Relaxed structures from a DFT study of Ru(CH3CH(CH2)CH3)Cl3 adsorbed on Al-terminated RuAl(100)

They can include metastable forms and reference structures, such as a clean host or a free molecule. Learned potentials proposed many of the starting structures, and made any amorphous part.

A slab (Al48C4Cl3H9Ru37), relaxed in rev-vdW-DF2 with the first 48 atoms held:
101
Lattice="10.7907 0 0 -4.1503 9.9606 0 0 0 27.5" pbc="T T F"
Al 0 0 6
Al 4.15 0.83 6
Al 8.3 1.66 6
Al 1.66 2.49 6
Al 5.81 3.32 6
Al -0.83 4.15 6
Al 3.32 4.98 6
Al 7.471 5.81 6
Al 0.83 6.64 6
Al 4.98 7.471 6
Al -1.66 8.3 6
Al 2.49 9.131 6
Ru 2.075 0.415 7.496
Ru 6.225 1.245 7.496
Ru -0.415 2.075 7.496
Ru 3.735 2.905 7.496
Ru 7.886 3.735 7.496
Ru 1.245 4.565 7.496
Ru 5.395 5.395 7.496
Ru -1.245 6.225 7.496
Ru 2.905 7.056 7.496
Ru 7.055 7.886 7.496
Ru 0.415 8.716 7.496
Ru 4.565 9.546 7.496
Al 0 0 8.993
Al 4.15 0.83 8.993
Al 8.3 1.66 8.993
Al 1.66 2.49 8.993
Al 5.81 3.32 8.993
Al -0.83 4.15 8.993
Al 3.32 4.98 8.993
Al 7.471 5.81 8.993
Al 0.83 6.64 8.993
Al 4.98 7.471 8.993
Al -1.66 8.3 8.993
Al 2.49 9.131 8.993
Ru 2.075 0.415 10.489
Ru 6.225 1.245 10.489
Ru -0.415 2.075 10.489
Ru 3.735 2.905 10.489
Ru 7.886 3.735 10.489
Ru 1.245 4.565 10.489
Ru 5.395 5.395 10.489
Ru -1.245 6.225 10.489
Ru 2.905 7.056 10.489
Ru 7.055 7.886 10.489
Ru 0.415 8.716 10.489
Ru 4.565 9.546 10.489
Al 0.02 0.011 11.992
Al 4.128 0.827 11.992
Al 8.306 1.664 11.967
Al 1.661 2.472 11.998
Al 5.802 3.321 11.966
Al -0.83 4.159 11.978
Al 3.318 4.972 11.969
Al 7.479 5.812 11.968
Al 0.826 6.631 11.973
Al 4.984 7.47 11.963
Al -1.661 8.319 11.995
Al 2.49 9.127 11.964
Ru 6.218 1.244 13.497
Ru -0.405 2.071 13.546
Ru 3.722 2.885 13.542
Ru 7.879 3.74 13.518
Ru 1.248 4.551 13.522
Ru 5.396 5.395 13.506
Ru 2.913 7.05 13.519
Ru 7.072 7.898 13.506
Ru 0.406 8.714 13.511
Ru 4.574 9.546 13.5
Ru 2.074 0.423 13.606
Ru -1.251 6.255 13.553
Al 8.296 1.653 14.773
Al 5.795 3.312 14.779
Al -0.83 4.154 14.783
Al 3.324 4.962 14.785
Al 7.459 5.829 14.788
Al 0.837 6.64 14.784
Al 5.005 7.478 14.774
Al 2.489 9.136 14.768
Al 4.168 0.814 14.912
Al 6.629 9.946 14.91
Al 1.655 2.501 14.966
Al -1.664 8.332 14.978
Ru 2.167 0.021 16.841
Cl 4.491 0.641 17.155
Cl 1.658 2.483 17.231
Cl 6.427 9.638 17.151
H -2.32 7.218 17.283
H -0.559 7.601 17.284
C -1.569 8.006 17.477
H -1.929 9.719 18.787
C -1.694 8.578 18.878
H 6.986 8.027 19.115
H 0.46 8.911 19.137
C -2.865 8.002 19.68
C -0.397 8.511 19.691
H -2.642 6.952 19.928
H -0.187 7.458 19.936
H -3.008 8.551 20.622
H -0.492 9.068 20.635

A slab (Al48C4Cl3H9Ru37), relaxed in rev-vdW-DF2 with the first 48 atoms held:
101
Lattice="10.7907 0 0 -4.1503 9.9606 0 0 0 27.5" pbc="T T F"
Al 0 0 6
Al 4.15 0.83 6
Al 8.3 1.66 6
Al 1.66 2.49 6
Al 5.81 3.32 6
Al -0.83 4.15 6
Al 3.32 4.98 6
Al 7.471 5.81 6
Al 0.83 6.64 6
Al 4.98 7.471 6
Al -1.66 8.3 6
Al 2.49 9.131 6
Ru 2.075 0.415 7.496
Ru 6.225 1.245 7.496
Ru -0.415 2.075 7.496
Ru 3.735 2.905 7.496
Ru 7.886 3.735 7.496
Ru 1.245 4.565 7.496
Ru 5.395 5.395 7.496
Ru -1.245 6.225 7.496
Ru 2.905 7.056 7.496
Ru 7.055 7.886 7.496
Ru 0.415 8.716 7.496
Ru 4.565 9.546 7.496
Al 0 0 8.993
Al 4.15 0.83 8.993
Al 8.3 1.66 8.993
Al 1.66 2.49 8.993
Al 5.81 3.32 8.993
Al -0.83 4.15 8.993
Al 3.32 4.98 8.993
Al 7.471 5.81 8.993
Al 0.83 6.64 8.993
Al 4.98 7.471 8.993
Al -1.66 8.3 8.993
Al 2.49 9.131 8.993
Ru 2.075 0.415 10.489
Ru 6.225 1.245 10.489
Ru -0.415 2.075 10.489
Ru 3.735 2.905 10.489
Ru 7.886 3.735 10.489
Ru 1.245 4.565 10.489
Ru 5.395 5.395 10.489
Ru -1.245 6.225 10.489
Ru 2.905 7.056 10.489
Ru 7.055 7.886 10.489
Ru 0.415 8.716 10.489
Ru 4.565 9.546 10.489
Al 4.152 0.832 11.97
Al 8.302 1.646 11.994
Al 1.652 2.488 11.968
Al 5.809 3.327 11.977
Al -0.83 4.141 11.969
Al 3.325 4.982 11.968
Al 7.468 5.804 11.971
Al 0.837 6.641 11.965
Al 4.981 7.485 11.991
Al -1.66 8.299 11.968
Al 2.504 9.138 11.99
Al 6.625 9.957 11.991
Ru 2.066 0.412 13.508
Ru 6.236 1.236 13.545
Ru -0.428 2.051 13.546
Ru 3.729 2.908 13.521
Ru 7.889 3.722 13.516
Ru 1.246 4.565 13.51
Ru 5.389 5.423 13.539
Ru -1.235 6.222 13.517
Ru 2.928 7.073 13.515
Ru 7.039 7.884 13.524
Ru 0.427 8.716 13.507
Ru 4.562 9.552 13.567
Al 4.148 0.822 14.779
Al 1.643 2.482 14.785
Al 5.813 3.326 14.779
Al -0.827 4.131 14.784
Al 3.313 4.999 14.787
Al 7.479 5.806 14.778
Al 0.858 6.649 14.778
Al -1.661 8.304 14.772
Al 2.49 9.118 14.937
Al 6.647 9.941 14.926
Al 8.292 1.669 14.952
Al 4.974 7.513 14.99
H 5.555 6.447 16.809
Ru 4.564 9.198 16.785
Cl 8.274 1.701 17.211
Cl 2.211 8.848 17.195
Cl -3.893 9.739 17.18
H 3.877 6.638 17.344
C 4.863 7.151 17.334
H 6.45 7.568 18.729
H 5.988 5.113 18.828
C 5.403 7.222 18.777
H 4.625 9.244 19.211
C 5.392 5.829 19.416
H 4.364 5.439 19.483
C 4.609 8.217 19.631
H 3.555 7.914 19.715
H 5.81 5.859 20.435
H 5.034 8.292 20.644

A slab (Al48C4Cl3H9Ru37), relaxed in rev-vdW-DF2 with the first 48 atoms held:
101
Lattice="10.7907 0 0 -4.1503 9.9606 0 0 0 27.5" pbc="T T F"
Al 0 0 6
Al 4.15 0.83 6
Al 8.3 1.66 6
Al 1.66 2.49 6
Al 5.81 3.32 6
Al -0.83 4.15 6
Al 3.32 4.98 6
Al 7.471 5.81 6
Al 0.83 6.64 6
Al 4.98 7.471 6
Al -1.66 8.3 6
Al 2.49 9.131 6
Ru 2.075 0.415 7.496
Ru 6.225 1.245 7.496
Ru -0.415 2.075 7.496
Ru 3.735 2.905 7.496
Ru 7.886 3.735 7.496
Ru 1.245 4.565 7.496
Ru 5.395 5.395 7.496
Ru -1.245 6.225 7.496
Ru 2.905 7.056 7.496
Ru 7.055 7.886 7.496
Ru 0.415 8.716 7.496
Ru 4.565 9.546 7.496
Al 0 0 8.993
Al 4.15 0.83 8.993
Al 8.3 1.66 8.993
Al 1.66 2.49 8.993
Al 5.81 3.32 8.993
Al -0.83 4.15 8.993
Al 3.32 4.98 8.993
Al 7.471 5.81 8.993
Al 0.83 6.64 8.993
Al 4.98 7.471 8.993
Al -1.66 8.3 8.993
Al 2.49 9.131 8.993
Ru 2.075 0.415 10.489
Ru 6.225 1.245 10.489
Ru -0.415 2.075 10.489
Ru 3.735 2.905 10.489
Ru 7.886 3.735 10.489
Ru 1.245 4.565 10.489
Ru 5.395 5.395 10.489
Ru -1.245 6.225 10.489
Ru 2.905 7.056 10.489
Ru 7.055 7.886 10.489
Ru 0.415 8.716 10.489
Ru 4.565 9.546 10.489
Al -0.002 0.012 11.989
Al 4.155 0.828 11.967
Al 8.314 1.67 11.992
Al 1.645 2.491 11.988
Al 5.814 3.321 11.972
Al -0.831 4.139 11.997
Al 3.313 4.979 11.967
Al 7.472 5.814 11.977
Al 0.828 6.633 11.971
Al 4.986 7.47 11.966
Al -1.662 8.292 11.972
Al 2.491 9.132 11.966
Ru 2.062 0.42 13.501
Ru 6.238 1.245 13.514
Ru 3.724 2.902 13.506
Ru 1.235 4.539 13.544
Ru 5.389 5.398 13.52
Ru -1.243 6.218 13.527
Ru 2.905 7.055 13.508
Ru 7.05 7.912 13.539
Ru 0.419 8.712 13.527
Ru 4.581 9.561 13.504
Ru -0.412 2.08 13.571
Ru 7.897 3.723 13.554
Al 4.144 0.837 14.774
Al 5.805 3.313 14.781
Al 3.305 4.971 14.785
Al 7.472 5.814 14.776
Al 0.833 6.62 14.787
Al 4.973 7.491 14.782
Al -1.664 8.309 14.791
Al 2.515 9.137 14.78
Al 8.308 1.638 14.933
Al 1.668 2.462 14.938
Al -0.832 4.165 14.949
Al 0.002 0.012 14.976
Ru -0.268 1.631 16.799
H -2.262 8.875 16.947
Cl 8.151 1.304 17.185
Cl 2.039 2.252 17.188
Cl -0.776 4.106 17.198
H 6.911 6.943 17.226
H 5.743 8.999 17.397
C 6.607 9.66 17.611
C -2.924 8.811 17.856
C 7.507 7.336 18.068
H -2.385 6.709 18.18
H 10.494 0.21 18.577
H 2.357 0.392 18.93
H 6.895 7.222 18.977
C -2.078 9.3 19.036
H -1.16 8.7 19.131
H -2.649 9.19 19.972

A slab (Al48C4Cl3H9Ru37), relaxed in rev-vdW-DF2 with the first 48 atoms held:
101
Lattice="10.7907 0 0 -4.1503 9.9606 0 0 0 27.5" pbc="T T F"
Al 0 0 6
Al 4.15 0.83 6
Al 8.3 1.66 6
Al 1.66 2.49 6
Al 5.81 3.32 6
Al -0.83 4.15 6
Al 3.32 4.98 6
Al 7.471 5.81 6
Al 0.83 6.64 6
Al 4.98 7.471 6
Al -1.66 8.3 6
Al 2.49 9.131 6
Ru 2.075 0.415 7.496
Ru 6.225 1.245 7.496
Ru -0.415 2.075 7.496
Ru 3.735 2.905 7.496
Ru 7.886 3.735 7.496
Ru 1.245 4.565 7.496
Ru 5.395 5.395 7.496
Ru -1.245 6.225 7.496
Ru 2.905 7.056 7.496
Ru 7.055 7.886 7.496
Ru 0.415 8.716 7.496
Ru 4.565 9.546 7.496
Al 0 0 8.993
Al 4.15 0.83 8.993
Al 8.3 1.66 8.993
Al 1.66 2.49 8.993
Al 5.81 3.32 8.993
Al -0.83 4.15 8.993
Al 3.32 4.98 8.993
Al 7.471 5.81 8.993
Al 0.83 6.64 8.993
Al 4.98 7.471 8.993
Al -1.66 8.3 8.993
Al 2.49 9.131 8.993
Ru 2.075 0.415 10.489
Ru 6.225 1.245 10.489
Ru -0.415 2.075 10.489
Ru 3.735 2.905 10.489
Ru 7.886 3.735 10.489
Ru 1.245 4.565 10.489
Ru 5.395 5.395 10.489
Ru -1.245 6.225 10.489
Ru 2.905 7.056 10.489
Ru 7.055 7.886 10.489
Ru 0.415 8.716 10.489
Ru 4.565 9.546 10.489
Al 0.013 0.008 11.99
Al 4.135 0.827 11.991
Al 8.303 1.662 11.97
Al 1.661 2.476 11.994
Al 5.803 3.318 11.968
Al -0.831 4.156 11.977
Al 3.32 4.972 11.969
Al 7.475 5.812 11.968
Al 0.829 6.634 11.971
Al 4.987 7.471 11.965
Al -1.659 8.314 11.991
Al 2.49 9.129 11.969
Ru 6.217 1.242 13.507
Ru -0.404 2.064 13.546
Ru 3.721 2.883 13.544
Ru 7.88 3.738 13.521
Ru 1.248 4.553 13.517
Ru 5.396 5.395 13.509
Ru -1.25 6.252 13.538
Ru 2.915 7.052 13.519
Ru 7.078 7.905 13.514
Ru 0.398 8.713 13.525
Ru 4.579 9.546 13.507
Ru 2.071 0.42 13.567
Al 8.299 1.652 14.78
Al 5.793 3.312 14.784
Al -0.828 4.155 14.779
Al 3.323 4.962 14.785
Al 7.461 5.829 14.784
Al 0.838 6.636 14.781
Al 5.008 7.48 14.779
Al 2.489 9.135 14.772
Al 4.157 0.812 14.919
Al 6.642 9.947 14.944
Al 1.651 2.499 14.953
Al -1.666 8.338 14.993
Ru 2.053 0.035 16.796
H -1.26 7.185 16.803
Cl 4.384 0.614 17.166
Cl 1.64 2.512 17.21
H -2.94 7.498 17.245
Cl 6.333 9.704 17.208
C -1.918 7.918 17.331
H 0.357 6.709 18.416
H 0.617 8.462 18.597
C -1.471 7.829 18.817
C 0.036 7.607 18.97
H -1.965 6.923 19.219
H 2.61 0.013 19.312
C -1.961 9.013 19.663
H -3.057 9.095 19.654
H 0.3 7.455 20.028
H -1.638 8.898 20.709
